Relaxed structures from a DFT study of RuO4 adsorbed on bare C54-TiSi2(001)

They can include metastable forms and reference structures, such as a clean host or a free molecule. Learned potentials proposed many of the starting structures, and made any amorphous part.

A slab (4 O, 1 Ru, 64 Si and 32 Ti atoms), relaxed in r2SCAN+rVV10 with the first 48 atoms held:
101
Lattice="12.5473 0 0 -1.763 12.492 0 0 0 23" pbc="T T F"
Si 4.962 0.254 5
Ti 2.242 0.781 5
Si 12.07 1.307 5
Si 9.447 1.816 5
Ti 6.727 2.342 5
Si 4.008 2.869 5
Si 1.384 3.377 5
Ti 11.212 3.904 5
Si 8.493 4.43 5
Si 5.869 4.939 5
Ti 3.15 5.465 5
Si 0.43 5.992 5
Si 10.354 6.5 5
Ti 7.635 7.027 5
Si 4.915 7.553 5
Si 2.292 8.062 5
Ti -0.428 8.588 5
Si 9.4 9.115 5
Si 6.776 9.623 5
Ti 4.057 10.15 5
Si 1.337 10.676 5
Si -1.286 11.184 5
Ti 8.542 11.711 5
Si 5.822 12.238 5
Ti 0 0 7.127
Si 9.828 0.527 7.127
Si 7.204 1.035 7.127
Ti 4.485 1.562 7.127
Si 1.765 2.088 7.127
Si 11.689 2.596 7.127
Ti 8.97 3.123 7.127
Si 6.25 3.65 7.127
Si 3.627 4.158 7.127
Ti 0.907 4.684 7.127
Si 10.735 5.211 7.127
Si 8.112 5.719 7.127
Ti 5.392 6.246 7.127
Si 2.673 6.773 7.127
Si 0.049 7.281 7.127
Ti 9.877 7.808 7.127
Si 7.157 8.334 7.127
Si 4.534 8.842 7.127
Ti 1.815 9.369 7.127
Si -0.905 9.896 7.127
Si 9.019 10.404 7.127
Ti 6.299 10.931 7.127
Si 3.58 11.457 7.127
Si 0.956 11.965 7.127
Ti 2.74 3.083 9.238
Si 1.736 5.917 9.198
Si 8.941 6.765 9.248
Si 6.32 7.294 9.244
Ti 3.632 7.818 9.197
Si 5.368 9.887 9.234
Ti 6.258 0.016 9.327
Si 3.526 0.495 9.312
Si 0.989 1.078 9.275
Ti 10.782 1.544 9.336
Si 8.037 2.091 9.257
Si 5.41 2.634 9.318
Si 0.011 3.666 9.333
Si 9.918 4.124 9.258
Ti 7.178 4.702 9.274
Si 4.485 5.211 9.307
Ti 11.665 6.219 9.312
Si 0.88 8.333 9.287
Si 10.852 8.768 9.32
Ti 8.093 9.365 9.311
Si 2.733 10.354 9.296
Si 9.809 11.424 9.287
Si 7.269 11.976 9.301
Ti 0.003 10.939 9.401
Si 2.526 4.723 10.988
Si 12.345 0.123 11.235
Si 5.086 11.03 11.337
Ti 8.388 0.77 11.403
Si 10.028 2.916 11.365
Si 7.546 3.24 11.353
Ti 9.237 5.39 11.366
Si 6.613 6.13 11.354
Si 4.146 6.67 11.373
Si 8.542 7.915 11.368
Ti 5.891 8.612 11.378
Si 3.214 9.087 11.388
Si 7.668 10.844 11.415
Ti 2.371 11.678 11.4
Si 5.781 1.432 11.468
Si 3.356 1.708 11.513
Si 11.061 7.46 11.479
Si 0.546 9.38 11.486
Ti 10.324 10.043 11.458
Ti 0.673 2.57 11.589
Si 11.705 4.95 11.566
Ti 4.83 4.028 11.818
Ti 1.463 6.906 11.781
Si -0.045 11.53 12.113
O 2.249 2.135 12.707
O 0.016 4.086 12.722
Ru 2.05 4.232 13.037
O 4.113 4.145 13.405
O 1.644 6.222 13.381

A slab (4 O, 1 Ru, 64 Si and 32 Ti atoms), relaxed in r2SCAN+rVV10 with the first 48 atoms held:
101
Lattice="12.5473 0 0 -1.763 12.492 0 0 0 23" pbc="T T F"
Si 4.962 0.254 5
Ti 2.242 0.781 5
Si 12.07 1.307 5
Si 9.447 1.816 5
Ti 6.727 2.342 5
Si 4.008 2.869 5
Si 1.384 3.377 5
Ti 11.212 3.904 5
Si 8.493 4.43 5
Si 5.869 4.939 5
Ti 3.15 5.465 5
Si 0.43 5.992 5
Si 10.354 6.5 5
Ti 7.635 7.027 5
Si 4.915 7.553 5
Si 2.292 8.062 5
Ti -0.428 8.588 5
Si 9.4 9.115 5
Si 6.776 9.623 5
Ti 4.057 10.15 5
Si 1.337 10.676 5
Si -1.286 11.184 5
Ti 8.542 11.711 5
Si 5.822 12.238 5
Ti 0 0 7.127
Si 9.828 0.527 7.127
Si 7.204 1.035 7.127
Ti 4.485 1.562 7.127
Si 1.765 2.088 7.127
Si 11.689 2.596 7.127
Ti 8.97 3.123 7.127
Si 6.25 3.65 7.127
Si 3.627 4.158 7.127
Ti 0.907 4.684 7.127
Si 10.735 5.211 7.127
Si 8.112 5.719 7.127
Ti 5.392 6.246 7.127
Si 2.673 6.773 7.127
Si 0.049 7.281 7.127
Ti 9.877 7.808 7.127
Si 7.157 8.334 7.127
Si 4.534 8.842 7.127
Ti 1.815 9.369 7.127
Si -0.905 9.896 7.127
Si 9.019 10.404 7.127
Ti 6.299 10.931 7.127
Si 3.58 11.457 7.127
Si 0.956 11.965 7.127
Si 3.834 0.358 9.155
Si 0.637 1.254 9.167
Si 1.837 5.721 9.246
Ti 8.109 9.354 9.25
Si 8.019 2.103 9.274
Si 5.352 2.576 9.328
Ti 2.684 3.11 9.322
Si -0.086 3.714 9.323
Si 9.882 4.196 9.281
Ti 7.156 4.698 9.312
Si 4.446 5.255 9.323
Ti 11.662 6.235 9.259
Si 8.921 6.797 9.291
Si 6.326 7.296 9.268
Ti 3.583 7.824 9.251
Si 0.88 8.34 9.255
Si 10.832 8.803 9.295
Si 5.38 9.879 9.264
Si 2.76 10.361 9.341
Si 9.889 11.419 9.289
Si 7.274 11.891 9.276
Ti 4.592 12.462 9.284
Ti 10.674 1.569 9.356
Ti 0.041 10.966 9.403
Si 2.259 0.872 10.674
Ti 8.627 0.758 11.348
Si 11.459 0.084 11.39
Si 6.033 1.379 11.39
Si 10.162 3.09 11.413
Si 7.669 3.257 11.448
Ti 4.92 3.912 11.444
Ti 9.328 5.516 11.429
Si 6.543 6.104 11.385
Si 4.016 6.613 11.431
Ti 1.392 6.989 11.378
Si 11.217 7.46 11.423
Si 8.48 8.092 11.421
Ti 5.835 8.595 11.438
Si 0.478 9.368 11.436
Si 7.663 10.633 11.422
Si 5.09 11.076 11.355
Si 2.236 4.532 11.505
Si -0.398 4.996 11.482
Si 3.156 9.112 11.476
Ti 10.322 10.053 11.455
Ti 2.302 11.761 11.548
Ti 0.398 2.378 11.683
Si -0.347 11.481 12.156
O 4.921 0.863 12.521
Ru 2.945 1.69 12.636
O 3.345 3.781 12.587
O 0.877 12.154 13.092
O 1.117 2.27 13.27

A slab (4 O, 1 Ru, 64 Si and 32 Ti atoms), relaxed in r2SCAN+rVV10 with the first 48 atoms held:
101
Lattice="12.5473 0 0 -1.763 12.492 0 0 0 23" pbc="T T F"
Si 4.962 0.254 5
Ti 2.242 0.781 5
Si 12.07 1.307 5
Si 9.447 1.816 5
Ti 6.727 2.342 5
Si 4.008 2.869 5
Si 1.384 3.377 5
Ti 11.212 3.904 5
Si 8.493 4.43 5
Si 5.869 4.939 5
Ti 3.15 5.465 5
Si 0.43 5.992 5
Si 10.354 6.5 5
Ti 7.635 7.027 5
Si 4.915 7.553 5
Si 2.292 8.062 5
Ti -0.428 8.588 5
Si 9.4 9.115 5
Si 6.776 9.623 5
Ti 4.057 10.15 5
Si 1.337 10.676 5
Si -1.286 11.184 5
Ti 8.542 11.711 5
Si 5.822 12.238 5
Ti 0 0 7.127
Si 9.828 0.527 7.127
Si 7.204 1.035 7.127
Ti 4.485 1.562 7.127
Si 1.765 2.088 7.127
Si 11.689 2.596 7.127
Ti 8.97 3.123 7.127
Si 6.25 3.65 7.127
Si 3.627 4.158 7.127
Ti 0.907 4.684 7.127
Si 10.735 5.211 7.127
Si 8.112 5.719 7.127
Ti 5.392 6.246 7.127
Si 2.673 6.773 7.127
Si 0.049 7.281 7.127
Ti 9.877 7.808 7.127
Si 7.157 8.334 7.127
Si 4.534 8.842 7.127
Ti 1.815 9.369 7.127
Si -0.905 9.896 7.127
Si 9.019 10.404 7.127
Ti 6.299 10.931 7.127
Si 3.58 11.457 7.127
Si 0.956 11.965 7.127
Ti 6.263 0.006 9.205
Si 3.566 0.542 9.232
Ti 10.762 1.537 9.237
Si 8.036 2.093 9.228
Si 2.733 10.423 9.229
Ti 0.024 10.963 9.247
Si 7.229 11.951 9.239
Si 0.948 1.024 9.252
Si 5.384 2.589 9.268
Si -0.058 3.58 9.298
Si 9.945 4.066 9.288
Ti 7.182 4.691 9.32
Si 4.437 5.226 9.324
Si 1.916 5.768 9.269
Si 9.085 6.698 9.253
Si 6.154 7.365 9.262
Ti 3.568 7.846 9.328
Si 0.843 8.416 9.298
Si 10.783 8.888 9.296
Ti 8.085 9.347 9.35
Si 5.355 9.934 9.256
Si 9.819 11.503 9.28
Ti 2.676 3.165 9.382
Ti -0.862 6.222 9.422
Si 7.541 6.899 11.115
Si 0.754 4.678 11.214
Si 5.792 1.277 11.343
Si 7.645 3.197 11.32
Si 3.156 9.337 11.345
Si 4.991 11.22 11.319
Ti 8.375 0.763 11.368
Si 3.194 1.643 11.448
Ti 4.897 3.846 11.432
Ti 9.435 5.286 11.384
Ti 1.46 7.099 11.445
Ti 10.389 10.373 11.411
Si 7.58 10.881 11.39
Ti 2.367 11.763 11.361
Si 10.898 0.385 11.542
Ti 0.34 2.065 11.488
Si 10.162 2.702 11.493
Si 11.399 8.047 11.485
Ti 5.82 8.765 11.457
Si 0.606 9.801 11.465
Si -0.186 12.192 11.518
Si 8.463 8.864 12.085
Si 4.295 6.948 12.215
Si 11.669 5.994 12.376
O 0.904 3.579 12.543
Ru 2.743 4.611 12.489
O 3.588 2.787 12.628
O 4.689 5.365 12.609
O 2.71 6.738 12.83

The free adsorbate (4 O and 1 Ru atoms), relaxed in r2SCAN+rVV10:
5
pbc="F F F"
Ru -0.147 0.346 0.045
O 0.642 -1.114 -0.84
O 0.87 1.598 0.464
O -1.785 0.555 -0.181
O 0.42 -1.385 0.513

A slab (4 O, 1 Ru, 64 Si and 32 Ti atoms), relaxed in rev-vdW-DF2 with the first 48 atoms held:
101
Lattice="12.6175 0 0 -1.7729 12.5619 0 0 0 23.1288" pbc="T T F"
Si 4.99 0.255 5.028
Ti 2.255 0.785 5.028
Si 12.138 1.314 5.028
Si 9.5 1.826 5.028
Ti 6.765 2.355 5.028
Si 4.03 2.885 5.028
Si 1.392 3.396 5.028
Ti 11.275 3.926 5.028
Si 8.541 4.455 5.028
Si 5.902 4.967 5.028
Ti 3.168 5.496 5.028
Si 0.432 6.026 5.028
Si 10.412 6.536 5.028
Ti 7.678 7.066 5.028
Si 4.942 7.595 5.028
Si 2.305 8.107 5.028
Ti -0.43 8.636 5.028
Si 9.453 9.166 5.028
Si 6.814 9.677 5.028
Ti 4.08 10.207 5.028
Si 1.344 10.736 5.028
Si -1.293 11.247 5.028
Ti 8.59 11.777 5.028
Si 5.855 12.306 5.028
Ti 0 0 7.167
Si 9.883 0.53 7.167
Si 7.244 1.041 7.167
Ti 4.51 1.571 7.167
Si 1.775 2.1 7.167
Si 11.755 2.611 7.167
Ti 9.02 3.141 7.167
Si 6.285 3.67 7.167
Si 3.647 4.181 7.167
Ti 0.912 4.71 7.167
Si 10.795 5.24 7.167
Si 8.157 5.751 7.167
Ti 5.422 6.281 7.167
Si 2.688 6.811 7.167
Si 0.049 7.322 7.167
Ti 9.932 7.852 7.167
Si 7.197 8.381 7.167
Si 4.559 8.892 7.167
Ti 1.825 9.421 7.167
Si -0.91 9.951 7.167
Si 9.069 10.462 7.167
Ti 6.334 10.992 7.167
Si 3.6 11.521 7.167
Si 0.961 12.032 7.167
Si 3.86 0.364 9.214
Si 0.685 1.219 9.264
Si 8.073 2.1 9.32
Ti 2.695 3.162 9.33
Si 9.946 4.203 9.329
Si 4.501 5.237 9.335
Si 1.802 5.76 9.282
Ti 11.708 6.276 9.309
Si 8.974 6.841 9.345
Si 6.345 7.323 9.31
Si 0.894 8.396 9.296
Si 10.878 8.858 9.347
Ti 8.158 9.405 9.298
Si 5.418 9.938 9.31
Si 7.32 11.957 9.324
Ti 4.628 12.526 9.344
Ti 10.758 1.577 9.408
Si 5.36 2.61 9.393
Si -0.058 3.721 9.386
Ti 7.224 4.702 9.36
Ti 3.61 7.867 9.351
Si 2.759 10.431 9.374
Ti 0.037 11.057 9.442
Si 9.947 11.499 9.353
Si 2.4 1.037 10.799
Ti 8.667 0.736 11.398
Si 2.16 4.609 11.37
Si 6.643 6.131 11.434
Si 4.065 6.446 11.439
Ti 1.384 7.056 11.42
Si 5.117 11.105 11.424
Si 11.606 0.162 11.478
Si 6.034 1.358 11.477
Si 10.244 3.075 11.49
Si 7.719 3.253 11.488
Si -0.428 5.033 11.543
Ti 9.386 5.53 11.464
Si 11.234 7.489 11.502
Si 8.46 8.173 11.527
Ti 5.792 8.597 11.459
Si 3.064 9.267 11.521
Si 0.364 9.4 11.466
Ti 10.321 10.11 11.496
Si 7.661 10.63 11.518
Ti 4.806 3.853 11.618
Ti 2.253 11.812 11.608
Ti 0.556 2.431 11.856
Si -0.448 11.612 12.129
O 4.998 0.706 12.653
Ru 3.095 1.526 12.894
O 3.957 3.299 13.083
O 0.799 12.057 13.168
O 1.249 2.233 13.449

A slab (4 O, 1 Ru, 64 Si and 32 Ti atoms), relaxed in vdW-DF2 with the first 48 atoms held:
101
Lattice="12.8861 0 0 -1.8106 12.8293 0 0 0 23.621" pbc="T T F"
Si 5.096 0.261 5.135
Ti 2.303 0.802 5.135
Si 12.396 1.342 5.135
Si 9.702 1.865 5.135
Ti 6.909 2.405 5.135
Si 4.116 2.946 5.135
Si 1.421 3.468 5.135
Ti 11.515 4.009 5.135
Si 8.722 4.55 5.135
Si 6.028 5.072 5.135
Ti 3.235 5.613 5.135
Si 0.442 6.154 5.135
Si 10.634 6.676 5.135
Ti 7.841 7.217 5.135
Si 5.048 7.757 5.135
Si 2.354 8.28 5.135
Ti -0.44 8.82 5.135
Si 9.654 9.361 5.135
Si 6.959 9.883 5.135
Ti 4.166 10.424 5.135
Si 1.373 10.964 5.135
Si -1.321 11.486 5.135
Ti 8.773 12.027 5.135
Si 5.979 12.568 5.135
Ti 0 0 7.319
Si 10.093 0.541 7.319
Si 7.399 1.063 7.319
Ti 4.606 1.604 7.319
Si 1.813 2.144 7.319
Si 12.005 2.666 7.319
Ti 9.212 3.207 7.319
Si 6.419 3.749 7.319
Si 3.725 4.27 7.319
Ti 0.931 4.811 7.319
Si 11.025 5.352 7.319
Si 8.331 5.873 7.319
Ti 5.538 6.415 7.319
Si 2.745 6.956 7.319
Si 0.05 7.478 7.319
Ti 10.144 8.019 7.319
Si 7.35 8.559 7.319
Si 4.656 9.081 7.319
Ti 1.864 9.622 7.319
Si -0.929 10.163 7.319
Si 9.262 10.685 7.319
Ti 6.469 11.226 7.319
Si 3.677 11.766 7.319
Si 0.982 12.288 7.319
Si 3.911 0.36 9.392
Si 1.858 5.856 9.439
Si 0.686 1.231 9.501
Ti 10.95 1.62 9.534
Si 8.217 2.194 9.492
Ti 2.771 3.207 9.471
Si -0.06 3.763 9.541
Si 10.249 4.199 9.53
Ti 7.384 4.804 9.503
Si 9.349 6.923 9.502
Si 6.378 7.495 9.473
Si 0.998 8.547 9.492
Si 10.976 9.161 9.509
Si 5.547 10.168 9.459
Si 10.106 11.847 9.541
Si 7.452 12.204 9.49
Ti 4.696 12.805 9.501
Si 5.41 2.64 9.631
Si 4.665 5.372 9.59
Ti -0.891 6.387 9.617
Ti 3.708 8.009 9.554
Ti 8.307 9.601 9.612
Si 2.72 10.609 9.594
Ti 0.009 11.338 9.585
Si 2.465 1.061 11.013
Si 7.816 7.098 11.365
Si -0.445 8.914 11.438
Ti 8.702 0.77 11.524
Si 2.398 4.745 11.515
Ti 9.762 5.515 11.64
Ti 1.472 7.153 11.618
Ti 5.879 8.817 11.623
Si 5.001 11.235 11.564
Si 11.8 0.29 11.682
Si 6.155 1.417 11.689
Si 7.75 3.387 11.714
Si 4.337 6.52 11.748
Si 3.01 9.429 11.742
Ti 10.389 10.49 11.693
Si 10.188 2.949 11.778
Si -0.087 4.905 11.807
Si 7.512 11.105 11.803
Ti 2.319 11.999 11.819
Ti 4.96 3.937 11.886
Ti 0.594 2.41 12.184
Si -0.323 11.428 12.34
Si 11.796 6.862 12.588
Si 8.386 9.098 12.625
O 5.093 0.676 12.803
Ru 3.108 1.34 13.213
O 3.991 3.16 13.195
O 0.934 11.87 13.351
O 1.217 2.057 13.791

A slab (4 O, 1 Ru, 64 Si and 32 Ti atoms), relaxed in optB88-vdW with the first 48 atoms held:
101
Lattice="12.6778 0 0 -1.7814 12.6219 0 0 0 23.2392" pbc="T T F"
Si 5.014 0.257 5.052
Ti 2.265 0.789 5.052
Si 12.195 1.321 5.052
Si 9.545 1.835 5.052
Ti 6.797 2.366 5.052
Si 4.05 2.899 5.052
Si 1.398 3.412 5.052
Ti 11.329 3.945 5.052
Si 8.581 4.476 5.052
Si 5.93 4.99 5.052
Ti 3.183 5.522 5.052
Si 0.434 6.054 5.052
Si 10.462 6.568 5.052
Ti 7.714 7.1 5.052
Si 4.966 7.632 5.052
Si 2.316 8.146 5.052
Ti -0.433 8.677 5.052
Si 9.498 9.21 5.052
Si 6.847 9.723 5.052
Ti 4.099 10.256 5.052
Si 1.351 10.787 5.052
Si -1.299 11.3 5.052
Ti 8.631 11.833 5.052
Si 5.883 12.365 5.052
Ti 0 0 7.201
Si 9.93 0.532 7.201
Si 7.279 1.046 7.201
Ti 4.532 1.578 7.201
Si 1.783 2.11 7.201
Si 11.811 2.623 7.201
Ti 9.063 3.156 7.201
Si 6.315 3.688 7.201
Si 3.665 4.201 7.201
Ti 0.916 4.733 7.201
Si 10.847 5.265 7.201
Si 8.196 5.779 7.201
Ti 5.448 6.311 7.201
Si 2.701 6.843 7.201
Si 0.049 7.357 7.201
Ti 9.98 7.889 7.201
Si 7.231 8.421 7.201
Si 4.581 8.934 7.201
Ti 1.834 9.466 7.201
Si -0.914 9.999 7.201
Si 9.113 10.512 7.201
Ti 6.364 11.045 7.201
Si 3.617 11.576 7.201
Si 0.966 12.089 7.201
Si 3.873 0.369 9.258
Si 0.683 1.231 9.31
Si 1.808 5.779 9.318
Ti 11.764 6.303 9.346
Si 6.371 7.362 9.344
Si 0.898 8.441 9.333
Ti 8.196 9.453 9.336
Si 5.439 9.994 9.345
Si 8.114 2.113 9.357
Si 5.375 2.617 9.441
Ti 2.709 3.176 9.365
Si -0.065 3.738 9.426
Si 9.999 4.221 9.376
Ti 7.262 4.725 9.402
Si 4.534 5.255 9.369
Si 9.013 6.881 9.389
Ti 3.626 7.905 9.405
Si 10.927 8.894 9.4
Si 2.758 10.485 9.415
Si 9.993 11.559 9.4
Si 7.362 12.01 9.361
Ti 4.65 12.585 9.382
Ti 10.803 1.59 9.452
Ti 0.031 11.105 9.488
Si 2.398 1.036 10.844
Ti 8.705 0.737 11.424
Si 2.18 4.631 11.41
Ti 1.408 7.085 11.444
Si 11.708 0.173 11.527
Si 6.07 1.365 11.522
Si 7.746 3.251 11.537
Ti 9.428 5.567 11.5
Si 6.704 6.198 11.477
Si 4.113 6.437 11.475
Ti 5.791 8.64 11.483
Si 0.338 9.398 11.518
Ti 10.358 10.16 11.545
Si 5.147 11.151 11.467
Si 10.255 3.096 11.551
Si -0.406 5.052 11.594
Si 11.302 7.486 11.576
Si 8.448 8.286 11.628
Si 3.049 9.35 11.568
Si 7.684 10.675 11.59
Ti 4.841 3.872 11.662
Ti 2.26 11.873 11.651
Ti 0.561 2.457 11.921
Si -0.427 11.593 12.214
O 5.019 0.713 12.68
Ru 3.103 1.518 12.946
O 3.979 3.297 13.111
O 0.818 12.088 13.223
O 1.252 2.231 13.509

The free adsorbate (4 O and 1 Ru atoms), relaxed in optB88-vdW:
5
pbc="F F F"
Ru 0 0 0
O -1.204 -0.636 -1.016
O 1.488 0.007 -0.82
O -0.412 1.589 0.44
O 0.127 -0.96 1.396

A slab (4 O, 1 Ru, 64 Si and 32 Ti atoms), relaxed in rev-vdW-DF2 with the first 48 atoms held:
101
Lattice="12.6175 0 0 -1.7729 12.5619 0 0 0 23.1288" pbc="T T F"
Si 4.99 0.255 5.028
Ti 2.255 0.785 5.028
Si 12.138 1.314 5.028
Si 9.5 1.826 5.028
Ti 6.765 2.355 5.028
Si 4.03 2.885 5.028
Si 1.392 3.396 5.028
Ti 11.275 3.926 5.028
Si 8.541 4.455 5.028
Si 5.902 4.967 5.028
Ti 3.168 5.496 5.028
Si 0.432 6.026 5.028
Si 10.412 6.536 5.028
Ti 7.678 7.066 5.028
Si 4.942 7.595 5.028
Si 2.305 8.107 5.028
Ti -0.43 8.636 5.028
Si 9.453 9.166 5.028
Si 6.814 9.677 5.028
Ti 4.08 10.207 5.028
Si 1.344 10.736 5.028
Si -1.293 11.247 5.028
Ti 8.59 11.777 5.028
Si 5.855 12.306 5.028
Ti 0 0 7.167
Si 9.883 0.53 7.167
Si 7.244 1.041 7.167
Ti 4.51 1.571 7.167
Si 1.775 2.1 7.167
Si 11.755 2.611 7.167
Ti 9.02 3.141 7.167
Si 6.285 3.67 7.167
Si 3.647 4.181 7.167
Ti 0.912 4.71 7.167
Si 10.795 5.24 7.167
Si 8.157 5.751 7.167
Ti 5.422 6.281 7.167
Si 2.688 6.811 7.167
Si 0.049 7.322 7.167
Ti 9.932 7.852 7.167
Si 7.197 8.381 7.167
Si 4.559 8.892 7.167
Ti 1.825 9.421 7.167
Si -0.91 9.951 7.167
Si 9.069 10.462 7.167
Ti 6.334 10.992 7.167
Si 3.6 11.521 7.167
Si 0.961 12.032 7.167
Ti 6.301 0.004 9.258
Si 3.597 0.544 9.277
Si 0.941 1.024 9.308
Ti 10.821 1.55 9.285
Si 8.086 2.109 9.283
Si 5.406 2.597 9.32
Si -0.056 3.606 9.347
Si 9.999 4.095 9.334
Si 1.94 5.795 9.326
Si 9.132 6.754 9.316
Si 6.193 7.394 9.312
Si 0.856 8.453 9.344
Si 10.831 8.931 9.341
Si 5.391 9.999 9.308
Si 2.74 10.477 9.281
Ti 0.026 11.017 9.294
Si 9.884 11.572 9.334
Si 7.261 12.02 9.289
Ti 2.69 3.182 9.43
Ti 7.222 4.718 9.365
Si 4.469 5.262 9.391
Ti 3.596 7.888 9.373
Ti 8.129 9.405 9.391
Ti -0.871 6.259 9.461
Si 7.544 6.886 11.212
Si 0.706 4.731 11.283
Ti 8.439 0.775 11.418
Si 5.819 1.262 11.42
Si 7.702 3.234 11.387
Ti 9.505 5.328 11.433
Si 3.167 9.378 11.412
Si 5.007 11.295 11.402
Ti 2.35 11.822 11.409
Si 3.176 1.651 11.503
Ti 0.352 2.116 11.529
Ti 4.932 3.846 11.49
Ti 1.464 7.133 11.498
Si 11.425 8.057 11.54
Ti 5.845 8.8 11.487
Si 0.596 9.824 11.52
Ti 10.434 10.399 11.46
Si 7.613 10.932 11.452
Si -0.252 12.269 11.543
Si 10.998 0.384 11.582
Si 10.242 2.74 11.558
Si 8.505 8.888 12.126
Si 4.354 6.963 12.278
Ru 2.765 4.633 12.523
Si 11.725 6.029 12.503
O 0.926 3.617 12.615
O 3.613 2.804 12.686
O 4.726 5.364 12.691
O 2.738 6.76 12.869

A slab (4 O, 1 Ru, 64 Si and 32 Ti atoms), relaxed in vdW-DF2 with the first 48 atoms held:
101
Lattice="12.8861 0 0 -1.8106 12.8293 0 0 0 23.621" pbc="T T F"
Si 5.096 0.261 5.135
Ti 2.303 0.802 5.135
Si 12.396 1.342 5.135
Si 9.702 1.865 5.135
Ti 6.909 2.405 5.135
Si 4.116 2.946 5.135
Si 1.421 3.468 5.135
Ti 11.515 4.009 5.135
Si 8.722 4.55 5.135
Si 6.028 5.072 5.135
Ti 3.235 5.613 5.135
Si 0.442 6.154 5.135
Si 10.634 6.676 5.135
Ti 7.841 7.217 5.135
Si 5.048 7.757 5.135
Si 2.354 8.28 5.135
Ti -0.44 8.82 5.135
Si 9.654 9.361 5.135
Si 6.959 9.883 5.135
Ti 4.166 10.424 5.135
Si 1.373 10.964 5.135
Si -1.321 11.486 5.135
Ti 8.773 12.027 5.135
Si 5.979 12.568 5.135
Ti 0 0 7.319
Si 10.093 0.541 7.319
Si 7.399 1.063 7.319
Ti 4.606 1.604 7.319
Si 1.813 2.144 7.319
Si 12.005 2.666 7.319
Ti 9.212 3.207 7.319
Si 6.419 3.749 7.319
Si 3.725 4.27 7.319
Ti 0.931 4.811 7.319
Si 11.025 5.352 7.319
Si 8.331 5.873 7.319
Ti 5.538 6.415 7.319
Si 2.745 6.956 7.319
Si 0.05 7.478 7.319
Ti 10.144 8.019 7.319
Si 7.35 8.559 7.319
Si 4.656 9.081 7.319
Ti 1.864 9.622 7.319
Si -0.929 10.163 7.319
Si 9.262 10.685 7.319
Ti 6.469 11.226 7.319
Si 3.677 11.766 7.319
Si 0.982 12.288 7.319
Si 0.934 1.079 9.421
Si 2.784 10.701 9.448
Si 3.673 0.577 9.496
Ti 11.024 1.587 9.537
Si 8.25 2.196 9.467
Si 5.461 2.652 9.521
Si 10.248 4.172 9.506
Ti 7.369 4.806 9.508
Si 1.983 5.933 9.533
Si 9.322 6.913 9.495
Ti 3.663 8.065 9.506
Si 0.861 8.667 9.522
Si 5.551 10.173 9.493
Ti 0.01 11.295 9.536
Si 10.088 11.793 9.464
Si 7.451 12.246 9.493
Ti 4.626 12.826 9.465
Ti 2.716 3.242 9.569
Si -0.052 3.71 9.576
Si 4.544 5.332 9.561
Ti -0.888 6.421 9.645
Si 6.241 7.405 9.632
Si 11.063 9.115 9.572
Ti 8.313 9.605 9.606
Si 7.878 7.229 11.426
Ti 8.531 0.779 11.553
Si 5.903 1.396 11.624
Si 7.728 3.318 11.606
Si 0.567 4.883 11.581
Ti 9.685 5.445 11.593
Si 3.248 9.562 11.562
Ti 10.663 10.675 11.639
Si 5.12 11.412 11.602
Ti 2.48 12.074 11.61
Ti 0.354 2.013 11.714
Ti 4.947 3.917 11.706
Ti 1.489 7.303 11.718
Ti 5.925 8.93 11.725
Si 0.74 10.023 11.742
Si 7.601 11.185 11.748
Si 3.001 1.508 11.777
Si -1.103 8.345 11.843
Si 10.172 2.88 11.931
Si 11.048 0.705 12.141
Si -0.132 12.271 12.214
Si 8.593 9.289 12.577
O 3.571 2.786 12.785
O 0.767 3.642 12.772
Ru 2.708 4.663 12.809
Si 11.873 6.266 12.774
Si 4.443 7.074 12.934
O 4.751 5.428 13.006
O 2.755 6.916 13.167

A slab (4 O, 1 Ru, 64 Si and 32 Ti atoms), relaxed in optB88-vdW with the first 48 atoms held:
101
Lattice="12.6778 0 0 -1.7814 12.6219 0 0 0 23.2392" pbc="T T F"
Si 5.014 0.257 5.052
Ti 2.265 0.789 5.052
Si 12.195 1.321 5.052
Si 9.545 1.835 5.052
Ti 6.797 2.366 5.052
Si 4.05 2.899 5.052
Si 1.398 3.412 5.052
Ti 11.329 3.945 5.052
Si 8.581 4.476 5.052
Si 5.93 4.99 5.052
Ti 3.183 5.522 5.052
Si 0.434 6.054 5.052
Si 10.462 6.568 5.052
Ti 7.714 7.1 5.052
Si 4.966 7.632 5.052
Si 2.316 8.146 5.052
Ti -0.433 8.677 5.052
Si 9.498 9.21 5.052
Si 6.847 9.723 5.052
Ti 4.099 10.256 5.052
Si 1.351 10.787 5.052
Si -1.299 11.3 5.052
Ti 8.631 11.833 5.052
Si 5.883 12.365 5.052
Ti 0 0 7.201
Si 9.93 0.532 7.201
Si 7.279 1.046 7.201
Ti 4.532 1.578 7.201
Si 1.783 2.11 7.201
Si 11.811 2.623 7.201
Ti 9.063 3.156 7.201
Si 6.315 3.688 7.201
Si 3.665 4.201 7.201
Ti 0.916 4.733 7.201
Si 10.847 5.265 7.201
Si 8.196 5.779 7.201
Ti 5.448 6.311 7.201
Si 2.701 6.843 7.201
Si 0.049 7.357 7.201
Ti 9.98 7.889 7.201
Si 7.231 8.421 7.201
Si 4.581 8.934 7.201
Ti 1.834 9.466 7.201
Si -0.914 9.999 7.201
Si 9.113 10.512 7.201
Ti 6.364 11.045 7.201
Si 3.617 11.576 7.201
Si 0.966 12.089 7.201
Ti 6.331 0.002 9.306
Si 3.615 0.548 9.318
Si 0.943 1.03 9.333
Ti 10.867 1.555 9.337
Si 8.123 2.134 9.319
Si 5.429 10.032 9.345
Si 2.754 10.524 9.316
Ti 0.023 11.083 9.345
Si 7.3 12.072 9.328
Si 5.414 2.618 9.356
Si -0.052 3.625 9.403
Si 10.06 4.107 9.368
Ti 7.254 4.739 9.396
Si 4.483 5.279 9.423
Si 1.947 5.823 9.377
Si 9.187 6.787 9.353
Si 6.209 7.403 9.377
Ti 3.609 7.93 9.402
Si 0.853 8.509 9.382
Si 10.88 8.979 9.399
Ti 8.172 9.449 9.439
Si 9.927 11.625 9.357
Ti 2.695 3.192 9.459
Ti -0.873 6.298 9.505
Si 7.647 6.976 11.242
Ti 8.431 0.778 11.438
Si 5.815 1.32 11.444
Si 7.701 3.254 11.43
Si 0.65 4.765 11.355
Si 3.184 9.421 11.446
Si 5.05 11.299 11.434
Ti 2.399 11.883 11.445
Ti 4.915 3.863 11.526
Ti 9.546 5.34 11.462
Ti 1.465 7.173 11.539
Ti 5.858 8.821 11.541
Ti 10.478 10.492 11.498
Si 7.618 11.005 11.507
Si 3.136 1.622 11.556
Ti 0.34 2.059 11.576
Si 10.23 2.752 11.638
Si 11.516 8.151 11.614
Si 0.629 9.896 11.581
Si 10.968 0.452 11.725
Si -0.189 12.251 11.716
Si 8.517 8.998 12.232
Si 4.379 6.984 12.425
O 0.882 3.611 12.631
Ru 2.738 4.638 12.571
Si 11.745 6.102 12.555
O 3.583 2.804 12.706
O 4.718 5.369 12.758
O 2.739 6.788 12.915
